Relaxed structures: P63/mmc Ti2AlC(0001) on Cmcm Nb2B3(010)

6 cells of Ti2AlC(0001) on 5 of Nb2B3(010), with [11-20] along [001]; the film is strained by +4.1% and +2.3% in the plane and −1.5% along its normal. The learned potential PET-MAD placed the film on the substrate, for up to three pairs of terminations. DFT then relaxed up to 6 Å on each side of the interface, with the rest of the substrate held and the rest of the film rigid, and the same atoms of each slab alone.

The interface (12 Al, 60 B, 12 C, 40 Nb and 24 Ti atoms), relaxed in r2SCAN+rVV10:
148
Lattice="3.1233 0 0 0 16.5087 0 0 0 44.8" pbc="T T F"
Nb 0.782 1.65 6.849
Nb 0.782 4.951 6.849
Nb 0.782 8.253 6.849
Nb 0.782 11.555 6.849
Nb 0.782 14.857 6.849
B 2.344 3.297 7.547
B 2.344 6.599 7.547
B 2.344 9.901 7.547
B 2.344 13.202 7.547
B 2.344 16.504 7.547
B 0.781 3.3 8.488
B 0.781 6.601 8.488
B 0.781 9.903 8.488
B 0.781 13.205 8.488
B 0.781 16.507 8.488
Nb 2.342 1.649 9.405
Nb 2.342 4.951 9.405
Nb 2.342 8.253 9.405
Nb 2.342 11.555 9.405
Nb 2.342 14.856 9.405
B 0.78 3.3 10.286
B 0.78 6.601 10.286
B 0.78 9.903 10.286
B 0.78 13.205 10.286
B 0.78 16.507 10.286
B 2.342 -0.002 11.183
B 2.342 3.3 11.183
B 2.342 6.602 11.183
B 2.342 9.904 11.183
B 2.342 13.206 11.183
Nb 0.781 1.651 12.059
Nb 0.781 4.953 12.059
Nb 0.781 8.254 12.059
Nb 0.781 11.556 12.059
Nb 0.781 14.858 12.059
B 2.342 0 12.969
B 2.342 3.302 12.969
B 2.342 6.604 12.969
B 2.342 9.905 12.969
B 2.342 13.207 12.969
B 0.781 0 13.932
B 0.781 3.302 13.932
B 0.781 6.604 13.932
B 0.781 9.905 13.932
B 0.781 13.207 13.932
Nb 2.342 1.651 14.659
Nb 2.342 4.953 14.659
Nb 2.342 8.254 14.659
Nb 2.342 11.556 14.659
Nb 2.342 14.858 14.659
Nb 0.781 0 16.509
Nb 0.781 3.302 16.509
Nb 0.781 6.604 16.509
Nb 0.781 9.905 16.509
Nb 0.781 13.207 16.509
B 2.342 1.651 17.236
B 2.342 4.953 17.236
B 2.342 8.254 17.236
B 2.342 11.556 17.236
B 2.342 14.858 17.236
B 0.781 1.651 18.2
B 0.781 4.953 18.2
B 0.781 8.254 18.2
B 0.781 11.556 18.2
B 0.781 14.858 18.2
Nb 2.342 0 19.11
Nb 2.342 3.302 19.11
Nb 2.342 6.604 19.11
Nb 2.342 9.905 19.11
Nb 2.342 13.207 19.11
B 0.782 1.652 19.993
B 0.781 4.957 20.004
B 0.783 8.256 20.019
B 0.784 11.55 20.011
B 0.783 14.855 19.995
B 2.342 1.65 20.879
B 2.345 4.953 20.894
B 2.345 8.255 20.911
B 2.347 11.553 20.902
B 2.347 14.857 20.883
Nb 0.785 -0.001 21.754
Nb 0.784 3.296 21.764
Nb 0.778 6.601 21.797
Nb 0.794 9.905 21.809
Nb 0.784 13.211 21.773
B 2.344 1.637 22.699
B 2.345 4.92 22.728
B 2.352 11.585 22.744
B 2.349 14.877 22.704
B 2.346 8.244 22.768
B 0.772 1.631 23.623
B 0.791 4.906 23.64
B 0.784 8.243 23.645
B 0.786 11.595 23.645
B 0.797 14.884 23.627
Nb 2.342 0.008 24.35
Nb 2.334 3.238 24.362
Nb 2.386 6.53 24.412
Nb 2.307 9.949 24.42
Nb 2.374 13.275 24.377
Ti 1.443 1.526 26.62
Ti 0.108 15.118 26.649
Ti 0.093 4.385 26.723
Ti 1.454 12.307 26.803
Ti 1.528 7.053 26.94
Ti 3.123 9.654 26.983
C 3.084 2.408 27.849
C 1.584 16.112 27.824
C 3.089 13.325 27.918
C 1.604 5.17 27.971
C 3.106 7.88 28.09
C 1.537 10.598 28.068
Ti 3.112 0.534 28.925
Ti 1.558 3.293 28.984
Ti 1.562 14.294 28.987
Ti 0.011 6.028 29.134
Ti 3.088 11.556 29.126
Ti 1.546 8.787 29.202
Al 1.551 1.465 31.327
Al 3.113 4.217 31.327
Al 1.551 6.968 31.327
Al 3.113 9.72 31.327
Al 1.551 12.471 31.327
Al 3.113 15.223 31.327
Ti 3.116 0.541 33.541
Ti 1.554 3.292 33.541
Ti 3.116 6.044 33.541
Ti 1.554 8.795 33.541
Ti 3.116 11.547 33.541
Ti 1.554 14.298 33.541
C 3.116 2.376 34.668
C 1.555 5.128 34.668
C 3.116 7.879 34.668
C 1.555 10.631 34.668
C 3.116 13.382 34.668
C 1.555 16.134 34.668
Ti 1.555 1.459 35.803
Ti 3.116 4.21 35.803
Ti 1.555 6.962 35.803
Ti 3.116 9.713 35.803
Ti 1.555 12.465 35.803
Ti 3.116 15.216 35.803
Al 0 0.537 37.998
Al 1.561 3.288 37.998
Al 0 6.04 37.998
Al 1.561 8.791 37.998
Al 0 11.542 37.998
Al 1.561 14.294 37.998

The strained slab of P63/mmc Ti2AlC(0001) alone (12 Al, 12 C and 24 Ti atoms), relaxed in r2SCAN+rVV10:
48
Lattice="3.1233 0 0 0 16.5087 0 0 0 25.6" pbc="T T F"
Ti 1.583 1.447 7.234
Ti 0.022 4.199 7.234
Ti 1.583 6.95 7.234
Ti 0.022 9.701 7.234
Ti 1.583 12.453 7.234
Ti 0.022 15.204 7.234
C 0.022 2.366 8.284
C 1.583 5.117 8.284
C 0.022 7.869 8.284
C 1.583 10.62 8.284
C 0.022 13.371 8.284
C 1.583 16.123 8.284
Ti 0.022 0.532 9.452
Ti 1.583 3.283 9.452
Ti 0.022 6.035 9.452
Ti 1.583 8.786 9.452
Ti 0.022 11.538 9.452
Ti 1.583 14.289 9.452
Al 1.582 1.459 11.676
Al 0.021 4.211 11.676
Al 1.582 6.962 11.676
Al 0.021 9.714 11.676
Al 1.582 12.465 11.676
Al 0.021 15.217 11.676
Ti 0.023 0.535 13.89
Ti 1.585 3.287 13.89
Ti 0.023 6.038 13.89
Ti 1.585 8.79 13.89
Ti 0.023 11.541 13.89
Ti 1.585 14.293 13.89
C 0.024 2.371 15.016
C 1.585 5.122 15.016
C 0.024 7.873 15.016
C 1.585 10.625 15.016
C 0.024 13.376 15.016
C 1.585 16.128 15.016
Ti 1.586 1.453 16.151
Ti 0.024 4.205 16.151
Ti 1.586 6.956 16.151
Ti 0.024 9.708 16.151
Ti 1.586 12.459 16.151
Ti 0.024 15.211 16.151
Al 0.031 0.531 18.346
Al 1.592 3.282 18.346
Al 0.031 6.034 18.346
Al 1.592 8.785 18.346
Al 0.031 11.537 18.346
Al 1.592 14.288 18.346

The interface (12 Al, 60 B, 12 C, 40 Nb and 24 Ti atoms), relaxed in r2SCAN+rVV10:
148
Lattice="3.1233 0 0 0 16.5087 0 0 0 44.8" pbc="T T F"
Nb 0.782 1.65 7.133
Nb 0.782 4.951 7.133
Nb 0.782 8.253 7.133
Nb 0.782 11.555 7.133
Nb 0.782 14.857 7.133
B 2.344 3.297 7.832
B 2.344 6.599 7.832
B 2.344 9.901 7.832
B 2.344 13.202 7.832
B 2.344 16.504 7.832
B 0.781 3.3 8.773
B 0.781 6.601 8.773
B 0.781 9.903 8.773
B 0.781 13.205 8.773
B 0.781 16.507 8.773
Nb 2.342 1.649 9.69
Nb 2.342 4.951 9.69
Nb 2.342 8.253 9.69
Nb 2.342 11.555 9.69
Nb 2.342 14.856 9.69
B 0.78 3.3 10.571
B 0.78 6.601 10.571
B 0.78 9.903 10.571
B 0.78 13.205 10.571
B 0.78 16.507 10.571
B 2.342 -0.002 11.467
B 2.342 3.3 11.467
B 2.342 6.602 11.467
B 2.342 9.904 11.467
B 2.342 13.206 11.467
Nb 0.781 1.651 12.343
Nb 0.781 4.953 12.343
Nb 0.781 8.254 12.343
Nb 0.781 11.556 12.343
Nb 0.781 14.858 12.343
B 2.342 0 13.254
B 2.342 3.302 13.254
B 2.342 6.604 13.254
B 2.342 9.905 13.254
B 2.342 13.207 13.254
B 0.781 0 14.217
B 0.781 3.302 14.217
B 0.781 6.604 14.217
B 0.781 9.905 14.217
B 0.781 13.207 14.217
Nb 2.342 1.651 14.944
Nb 2.342 4.953 14.944
Nb 2.342 8.254 14.944
Nb 2.342 11.556 14.944
Nb 2.342 14.858 14.944
Nb 0.781 0 16.794
Nb 0.781 3.302 16.794
Nb 0.781 6.604 16.794
Nb 0.781 9.905 16.794
Nb 0.781 13.207 16.794
B 2.342 1.651 17.521
B 2.342 4.953 17.521
B 2.342 8.254 17.521
B 2.342 11.556 17.521
B 2.342 14.858 17.521
B 0.781 1.651 18.484
B 0.781 4.953 18.484
B 0.781 8.254 18.484
B 0.781 11.556 18.484
B 0.781 14.858 18.484
Nb 2.342 0 19.395
Nb 2.342 3.302 19.395
Nb 2.342 6.604 19.395
Nb 2.342 9.905 19.395
Nb 2.342 13.207 19.395
B 0.781 1.649 20.288
B 0.781 4.949 20.286
B 0.781 8.264 20.286
B 0.781 11.549 20.282
B 0.781 14.861 20.278
B 2.342 1.645 21.184
B 2.342 4.947 21.176
B 2.342 8.268 21.184
B 2.342 11.553 21.174
B 2.342 14.858 21.166
Nb 0.781 13.204 22.047
Nb 0.781 3.292 22.071
Nb 0.781 6.611 22.05
Nb 0.781 9.919 22.071
Nb 0.781 16.501 22.064
B 2.342 1.613 23.017
B 2.342 4.943 23
B 2.342 8.309 23.015
B 2.342 11.546 22.997
B 2.342 14.859 22.973
B 0.78 1.606 23.921
B 0.781 4.954 23.893
B 0.781 8.3 23.932
B 0.781 11.563 23.92
B 0.781 14.848 23.891
Nb 2.342 6.647 24.6
Nb 2.342 13.218 24.601
Nb 2.342 3.26 24.683
Nb 2.342 9.963 24.735
Nb 2.342 16.441 24.696
Al 0.781 11.825 26.444
Al 0.78 1.354 26.513
Al 0.78 8.25 26.542
Al 0.78 14.607 26.47
Al 0.779 3.84 26.883
Al 2.341 5.895 27.092
Ti 2.341 13.298 28.646
Ti 0.779 10.471 28.829
Ti 0.779 16.114 28.814
Ti 2.341 2.373 28.876
Ti 2.341 7.795 29.008
Ti 0.779 5.104 29.169
C 0.779 12.391 29.881
C 2.341 15.149 29.874
C 0.779 1.4 30.021
C 2.341 9.664 29.994
C 2.341 4.132 30.186
C 0.779 6.939 30.188
Ti 2.341 11.529 31.033
Ti 0.779 14.207 30.996
Ti 2.341 0.456 31.087
Ti 0.779 3.168 31.213
Ti 0.779 8.792 31.187
Ti 2.341 6.022 31.291
Al 2.341 2.315 33.41
Al 0.779 5.067 33.41
Al 2.341 7.818 33.41
Al 0.779 10.57 33.41
Al 2.341 13.321 33.41
Al 0.779 16.073 33.41
Ti 2.34 0.487 35.628
Ti 0.779 3.238 35.628
Ti 2.34 5.99 35.628
Ti 0.779 8.741 35.628
Ti 2.34 11.493 35.628
Ti 0.779 14.244 35.628
C 0.779 1.405 36.769
C 2.34 4.156 36.769
C 0.779 6.908 36.769
C 2.34 9.659 36.769
C 0.779 12.411 36.769
C 2.34 15.162 36.769
Ti 2.34 2.322 37.838
Ti 0.778 5.074 37.838
Ti 2.34 7.825 37.838
Ti 0.778 10.577 37.838
Ti 2.34 13.328 37.838
Ti 0.778 16.08 37.838

The strained slab of P63/mmc Ti2AlC(0001) alone (12 Al, 12 C and 24 Ti atoms), relaxed in r2SCAN+rVV10:
48
Lattice="3.1233 0 0 0 16.5087 0 0 0 25.6" pbc="T T F"
Al 2.337 0.485 7.236
Al 0.775 3.235 7.236
Al 2.337 5.987 7.236
Al 0.775 8.738 7.236
Al 2.337 11.49 7.236
Al 0.775 14.241 7.236
Ti 2.336 2.313 9.413
Ti 0.775 5.065 9.413
Ti 2.336 7.816 9.413
Ti 0.775 10.568 9.413
Ti 2.336 13.319 9.413
Ti 0.775 16.071 9.412
C 0.775 1.398 10.556
C 2.336 4.149 10.556
C 0.775 6.901 10.556
C 2.336 9.652 10.556
C 0.775 12.404 10.556
C 2.336 15.155 10.556
Ti 2.336 0.48 11.661
Ti 0.775 3.231 11.661
Ti 2.336 5.983 11.661
Ti 0.775 8.734 11.661
Ti 2.336 11.486 11.661
Ti 0.775 14.237 11.661
Al 2.336 2.303 13.922
Al 0.774 5.055 13.922
Al 2.336 7.806 13.922
Al 0.774 10.557 13.922
Al 2.336 13.309 13.922
Al 0.774 16.06 13.922
Ti 2.336 0.475 16.14
Ti 0.774 3.226 16.14
Ti 2.336 5.978 16.14
Ti 0.774 8.729 16.14
Ti 2.336 11.48 16.14
Ti 0.774 14.232 16.14
C 0.774 1.393 17.281
C 2.336 4.144 17.281
C 0.774 6.896 17.281
C 2.336 9.647 17.281
C 0.774 12.398 17.281
C 2.336 15.15 17.281
Ti 2.335 2.31 18.349
Ti 0.774 5.062 18.349
Ti 2.335 7.813 18.349
Ti 0.774 10.565 18.349
Ti 2.335 13.316 18.349
Ti 0.774 16.068 18.349
